Relaxed structures: F-43m ZnSe(110) on I41/a SrZnF4(001)

4 cells of ZnSe(110) on 3 of SrZnF4(001), with [1-10] along [110]; the film is strained by +2.0% and −3.9% in the plane and +0.1% along its normal. The learned potential PET-MAD placed the film on the substrate, for up to three pairs of terminations. DFT then relaxed up to 6 Å on each side of the interface, with the rest of the substrate held and the rest of the film rigid, and the same atoms of each slab alone.

The interface (84 F, 40 Se, 21 Sr and 61 Zn atoms), relaxed in r2SCAN+rVV10:
206
Lattice="5.4266 5.4266 0 -10.8533 5.4266 0 0 0 53.76" pbc="T T F"
F -1.057 1.279 7.332
F -4.368 4.148 7.333
F 1.059 4.148 7.333
F -6.484 6.706 7.332
F -1.057 6.706 7.332
F -4.368 9.575 7.333
Zn -5.428 5.426 8.23
Zn -0.002 5.426 8.23
Zn 5.425 5.426 8.23
Sr -2.714 2.712 8.285
Sr 2.713 2.712 8.285
Sr -2.714 8.139 8.285
F -6.794 4.487 9.238
F -1.367 4.487 9.238
F 4.059 4.487 9.238
F -9.475 6.354 9.229
F -4.049 6.354 9.229
F 1.378 6.354 9.229
F -1.389 1.826 10.198
F -4.026 3.589 10.203
F 1.401 3.589 10.203
F -6.816 7.252 10.198
F -1.389 7.252 10.198
F -4.026 9.016 10.203
Zn -5.427 2.714 11.174
Zn 0 2.714 11.174
Sr -8.141 5.425 11.159
Sr -2.714 5.425 11.159
Sr 2.713 5.425 11.159
Zn -5.427 8.14 11.174
F 0.899 1.335 12.161
F -6.324 4.092 12.162
F -0.897 4.092 12.162
F -4.527 6.761 12.161
F 0.899 6.761 12.161
F -6.324 9.519 12.162
F -1.804 1.348 13.061
F -3.623 4.079 13.061
F 1.804 4.079 13.061
F -7.23 6.774 13.061
F -1.804 6.774 13.061
F -3.623 9.505 13.061
Sr 0 0 14.064
Zn -2.713 2.713 14.064
Zn 2.713 2.713 14.064
Sr -5.427 5.427 14.064
Sr 0 5.427 14.064
Zn -2.713 8.14 14.064
F 1.348 1.803 15.066
F -6.774 3.623 15.066
F -1.348 3.623 15.066
F -4.079 7.23 15.066
F 1.348 7.23 15.066
F -6.774 9.05 15.066
F -1.348 0.91 15.949
F -4.079 4.517 15.949
F 1.348 4.517 15.949
F -6.774 6.337 15.949
F -1.348 6.337 15.949
F -4.079 9.943 15.949
Sr -5.427 2.713 16.951
Sr 0 2.713 16.951
Zn -8.14 5.427 16.951
Zn -2.713 5.427 16.951
Zn 2.713 5.427 16.951
Sr -5.427 8.14 16.951
F -7.23 4.061 17.954
F -1.804 4.061 17.954
F 3.623 4.061 17.954
F -9.05 6.792 17.954
F -3.623 6.792 17.954
F 1.804 6.792 17.954
F -0.91 1.366 18.836
F -4.517 4.061 18.836
F 0.91 4.061 18.836
F -6.337 6.792 18.836
F -0.91 6.792 18.836
F -4.517 9.488 18.836
Zn 0 0 19.839
Sr -2.713 2.713 19.839
Sr 2.713 2.713 19.839
Zn -5.427 5.427 19.839
Zn 0 5.427 19.839
Sr -2.713 8.14 19.839
F -6.792 4.517 20.841
F -1.366 4.517 20.841
F 4.061 4.517 20.841
F -9.488 6.336 20.841
F -4.061 6.337 20.841
F 1.366 6.336 20.841
F -6.72 7.148 21.547
F -4.095 9.056 21.642
F -1.418 1.872 21.777
F -4.045 3.599 21.83
F 1.377 3.636 21.776
F -1.347 7.254 21.806
Zn -5.471 8.114 22.632
Sr -8.151 5.427 22.675
Zn -5.428 2.727 22.83
Zn 0.002 2.717 22.755
Sr -2.661 5.401 22.773
Sr 2.707 5.469 22.769
F -6.295 9.594 23.52
F 0.841 1.272 23.648
F -4.442 6.779 23.59
F -0.795 4.138 23.8
F -6.329 4.059 23.91
F 0.97 6.857 23.89
F -7.139 7.002 24.183
F -3.618 9.364 24.403
F -1.738 1.391 24.744
F -1.656 6.793 24.688
F 1.914 4.115 24.773
F -3.537 4.177 24.861
Zn -2.404 8.36 25.489
Sr -5.368 10.621 25.482
Sr -5.47 5.929 25.552
Sr 0.094 5.434 25.726
Zn -8.082 8.046 25.699
Zn -2.655 2.752 25.783
F -8.875 6.395 26.164
F -6.233 8.383 26.171
F -3.836 7.482 26.523
F -7.076 4.352 26.559
F -1.131 3.556 26.761
F 1.87 6.788 26.85
Se 2.149 3.467 28.115
Se -4.194 4.533 28.176
Se -1.335 7.119 28.243
Se -0.469 0.59 28.341
Zn -0.144 2.915 28.512
Zn -6.519 4.048 28.527
Zn 2.616 5.779 28.542
Zn -3.687 6.868 28.487
Zn -7.544 7.793 30.026
Se -7.795 5.348 30.13
Se -5.088 8.024 30.116
Zn -4.784 10.431 30.221
Zn -3.459 3.741 30.337
Se -1.065 4.003 30.425
Zn -0.69 6.377 30.431
Se 1.671 6.773 30.472
Se 2.427 3.266 32.188
Zn -6.872 4.424 32.226
Zn -4.178 7.12 32.224
Se -0.295 0.565 32.263
Zn 0.021 2.966 32.322
Se -4.47 4.72 32.303
Zn 2.738 5.666 32.335
Se -1.77 7.442 32.306
Zn -3.431 3.689 34.269
Se -1.03 4 34.268
Se -7.813 5.357 34.268
Zn -0.718 6.402 34.269
Se 1.684 6.714 34.268
Zn -7.501 7.759 34.269
Se -5.1 8.07 34.268
Zn -4.788 10.472 34.269
Se -0.351 0.609 36.267
Zn -0.039 3.01 36.267
Se 2.362 3.322 36.267
Zn -6.823 4.367 36.267
Se -4.421 4.679 36.267
Zn 2.674 5.724 36.267
Zn -4.109 7.08 36.267
Se -1.708 7.392 36.267
Zn -3.431 3.689 38.266
Se -1.03 4 38.265
Se -7.813 5.357 38.265
Zn -0.718 6.402 38.266
Se 1.684 6.714 38.265
Zn -7.501 7.759 38.266
Se -5.1 8.07 38.265
Zn -4.788 10.472 38.266
Se -0.351 0.609 40.264
Zn -0.039 3.01 40.264
Se 2.362 3.322 40.264
Zn -6.823 4.367 40.264
Se -4.421 4.679 40.264
Zn 2.674 5.724 40.264
Zn -4.109 7.08 40.264
Se -1.708 7.392 40.264
Zn -3.421 3.681 42.231
Zn -0.708 6.394 42.231
Zn -7.491 7.751 42.231
Zn -4.778 10.464 42.231
Se -1.015 3.986 42.281
Se -7.798 5.343 42.281
Se 1.699 6.7 42.281
Se -5.085 8.056 42.281
Se -0.355 0.612 44.227
Se 2.358 3.325 44.227
Se -4.425 4.682 44.227
Se -1.712 7.395 44.227
Zn -0.051 3.023 44.347
Zn -6.834 4.379 44.347
Zn 2.662 5.736 44.347
Zn -4.121 7.093 44.347
Zn -3.139 3.393 45.754
Zn -0.425 6.106 45.754
Zn -7.209 7.462 45.754
Zn -4.495 10.176 45.754
Se -0.941 3.91 46.419
Se -7.725 5.267 46.419
Se 1.772 6.623 46.419
Se -5.011 7.98 46.419

The strained slab of F-43m ZnSe(110) alone (40 Se and 40 Zn atoms), relaxed in r2SCAN+rVV10:
80
Lattice="5.4266 5.4266 0 -10.8533 5.4266 0 0 0 32" pbc="T T F"
Se -0.275 0.527 6.847
Se 2.438 3.24 6.847
Se -4.346 4.598 6.846
Se -1.632 7.311 6.846
Zn 0.242 2.722 7.512
Zn -6.542 4.079 7.512
Zn 2.956 5.435 7.512
Zn -3.828 6.793 7.512
Zn -3.455 3.71 8.919
Zn -0.742 6.423 8.918
Zn -7.525 7.779 8.92
Zn -4.811 10.493 8.919
Se -1.045 4.013 9.04
Se -7.83 5.369 9.039
Se 1.668 6.725 9.039
Se -5.116 8.082 9.04
Se -0.349 0.603 10.986
Zn -0.041 3.011 11.035
Se 2.364 3.317 10.986
Zn -6.826 4.368 11.035
Se -4.419 4.674 10.986
Zn 2.671 5.725 11.035
Zn -4.112 7.081 11.035
Se -1.706 7.387 10.986
Zn -3.446 3.7 13.003
Se -1.045 4.012 13.003
Se -7.828 5.369 13.003
Zn -0.733 6.414 13.003
Se 1.669 6.725 13.003
Zn -7.516 7.77 13.003
Se -5.115 8.082 13.003
Zn -4.803 10.483 13.003
Se -0.366 0.62 15.002
Zn -0.054 3.022 15.002
Se 2.347 3.334 15.002
Zn -6.838 4.379 15.002
Se -4.436 4.69 15.002
Zn 2.659 5.735 15.002
Zn -4.124 7.092 15.002
Se -1.723 7.404 15.002
Zn -3.446 3.7 17.001
Se -1.045 4.012 17
Se -7.828 5.369 17
Zn -0.733 6.414 17.001
Se 1.669 6.725 17
Zn -7.516 7.77 17.001
Se -5.115 8.082 17
Zn -4.803 10.483 17.001
Se -0.366 0.62 18.999
Zn -0.054 3.022 18.999
Se 2.347 3.334 18.999
Zn -6.838 4.379 18.999
Se -4.436 4.69 18.999
Zn 2.659 5.735 18.999
Zn -4.124 7.092 18.999
Se -1.723 7.404 18.999
Zn -3.436 3.692 20.966
Se -1.029 3.998 21.015
Se -7.813 5.355 21.015
Zn -0.723 6.406 20.966
Se 1.684 6.711 21.015
Zn -7.506 7.762 20.966
Se -5.099 8.068 21.015
Zn -4.793 10.476 20.966
Se -0.37 0.624 22.962
Se 2.343 3.337 22.962
Se -4.44 4.694 22.962
Se -1.727 7.407 22.962
Zn -0.066 3.034 23.082
Zn -6.849 4.391 23.082
Zn 2.647 5.748 23.082
Zn -4.136 7.104 23.082
Zn -3.153 3.404 24.489
Zn -0.44 6.117 24.489
Zn -7.223 7.474 24.489
Zn -4.51 10.187 24.489
Se -0.956 3.922 25.154
Se -7.74 5.278 25.154
Se 1.757 6.635 25.154
Se -5.026 7.992 25.154
